Relaxed structures from a DFT study of one Cu atom on free-standing monolayer 1H-MoS2 with a vacancy of one Mo and all its six S neighbours

They can include metastable forms and reference structures, such as a clean host or a free molecule. Learned potentials proposed many of the starting structures, and made any amorphous part.

A slab (CuMo26S48, net moment 3 μB), relaxed in r2SCAN+rVV10:
75
Lattice="14.2758 8.2421 0 -14.2758 8.2421 0 0 0 17" pbc="T T F"
S -2.932 1.692 6.948
S 2.93 1.692 6.948
S 7.942 4.586 6.95
S -0.001 13.101 6.948
S -4.723 4.529 6.955
S -1.546 4.46 6.955
S 1.545 4.459 6.956
S 4.721 4.528 6.955
S -7.944 4.586 6.95
S -6.363 7.321 6.953
S -3.16 7.314 6.953
S -0.001 7.312 6.95
S 3.158 7.314 6.953
S 6.362 7.321 6.952
S -9.642 7.351 6.955
S 9.64 7.351 6.955
S -7.994 10.067 6.955
S -4.755 10.092 6.953
S -1.561 10.131 6.955
S 1.56 10.131 6.956
S 4.753 10.092 6.953
S 7.992 10.068 6.955
S -3.09 12.916 6.956
S 3.089 12.916 6.956
Cu -0.005 0.005 8.502
Mo -1.397 2.644 8.5
Mo 1.395 2.643 8.5
Mo -4.656 2.687 8.499
Mo 4.654 2.687 8.499
Mo -0.001 5.445 8.5
Mo -9.561 5.52 8.5
Mo -6.337 5.474 8.499
Mo -3.146 5.454 8.499
Mo 3.144 5.454 8.499
Mo 6.335 5.474 8.499
Mo 9.56 5.52 8.499
Mo -11.289 8.129 8.5
Mo 11.288 8.129 8.5
Mo -7.981 8.239 8.499
Mo -4.759 8.242 8.499
Mo 4.758 8.242 8.499
Mo 7.979 8.239 8.499
Mo -1.574 8.26 8.499
Mo 1.572 8.26 8.499
Mo -6.368 10.992 8.499
Mo -3.151 11.033 8.499
Mo 3.15 11.033 8.499
Mo 6.366 10.992 8.499
Mo -0.001 11.11 8.5
Mo -1.592 13.953 8.501
Mo 1.591 13.953 8.501
S -4.723 4.528 10.043
S -1.547 4.46 10.044
S 1.545 4.46 10.044
S 4.721 4.528 10.043
S -7.943 4.586 10.048
S 7.942 4.586 10.048
S -6.363 7.321 10.045
S -3.16 7.314 10.046
S -0.001 7.313 10.048
S 3.158 7.314 10.045
S 6.361 7.321 10.045
S -9.641 7.351 10.044
S 9.639 7.351 10.043
S -7.994 10.067 10.043
S -4.755 10.092 10.046
S -1.561 10.131 10.044
S 1.56 10.131 10.043
S 4.754 10.092 10.046
S 7.992 10.067 10.043
S -3.091 12.916 10.044
S 3.089 12.915 10.044
S -2.932 1.692 10.052
S 2.931 1.692 10.052
S -0.001 13.1 10.052
